Crystal record: SrCaGa (P4/nmm)

This crystal was built from SrMgZn (P4/nmm; itself a constructed crystal) by replacing Mg by Ca, then replacing Zn by Ga.

How was it computed?
The DFT code relaxed the cell in r2SCAN, with the DFT code's soft PAW datasets, plane waves to 500 eV, Gaussian smearing of 0.1 eV. A copy was also relaxed with the hybrid HSE06, PBEsol and the machine-learned potential PET-MAD-S 1.6.

Computing times, on virtual CPUs of a shared Intel Xeon server
Method | k-points | One run
r2SCAN | 7×7×4 | 65 s on 1 CPU
PBEsol | 7×7×4 | 41 s on 1 CPU
r2SCAN+D3(BJ) | 7×7×4 | 35 s on 1 CPU
HSEsol | 6×6×3 | 83 s on 2 CPUs
HSE06 | 6×6×3 | 82 s on 2 CPUs
PET-MAD-S 1.6 | n/a | under 1 s on 1 CPU
One run is the wall time to compute the 6-atom cell from scratch, at fixed geometry with those k-points, plus any analysis of its bands, orbitals and charges, which differs between methods.

HSE06 tends to make a metal's bands too wide and its moments too large, so a GGA is often nearer to measurement. The density of states is a broadened average over interpolated bands, and can be 20% or more from the value at the Fermi level itself.

Where are the atoms?
The crystal is tetragonal (P4/nmm). Its primitive cell in POSCAR format:
SrCaGa
1.0
4.9191 0 0
0 4.9191 0
0 0 8.3822
Ca Ga Sr
2 2 2
Direct
0 0 0
0.5 0.5 0
0.5 0 0.7648
0 0.5 0.2352
0.5 0 0.3674
0 0.5 0.6326

What does the calculation predict?
Formation energy (eV/atom): r2SCAN gives −0.321, HSE06 gives −0.266, PBEsol gives −0.270, PET-MAD-S 1.6 gives −0.317
Volume per atom (Å³): r2SCAN gives 33.80, HSE06 gives 34.65, PBEsol gives 32.59, PET-MAD-S 1.6 gives 33.88
Density of states at E_F (states/eV per atom): r2SCAN gives 1.00, HSE06 gives 0.69, PBEsol gives 1.16
Highest phonon at Γ (cm⁻¹): r2SCAN gives 211, HSE06 gives 211, PBEsol gives 210, PET-MAD-S 1.6 gives 209

It has no band gap in r2SCAN, and the states at the Fermi level are mainly Ga p. It has none in HSEsol or HSE06 either.

What is known of its stability?
At 0 K, r2SCAN finds no imaginary vibration at the zone centre, though PET-MAD-S 1.6 finds almost no stiffness against one strain.